Relaxed structures: bilayer HfTiTe4

The layers stand free in vacuum.

One layer alone (1 Hf, 4 Te and 1 Ti atoms), relaxed in r2SCAN+rVV10:
6
Lattice="3.8709 0 0 0 6.7232 0 0 0 25.92" pbc="T T F"
Te 0 2.186 14.571
Te 1.935 5.654 14.619
Ti 0 0 16.322
Hf 1.935 3.361 16.323
Te 1.935 1.067 18.028
Te 0 4.537 18.075
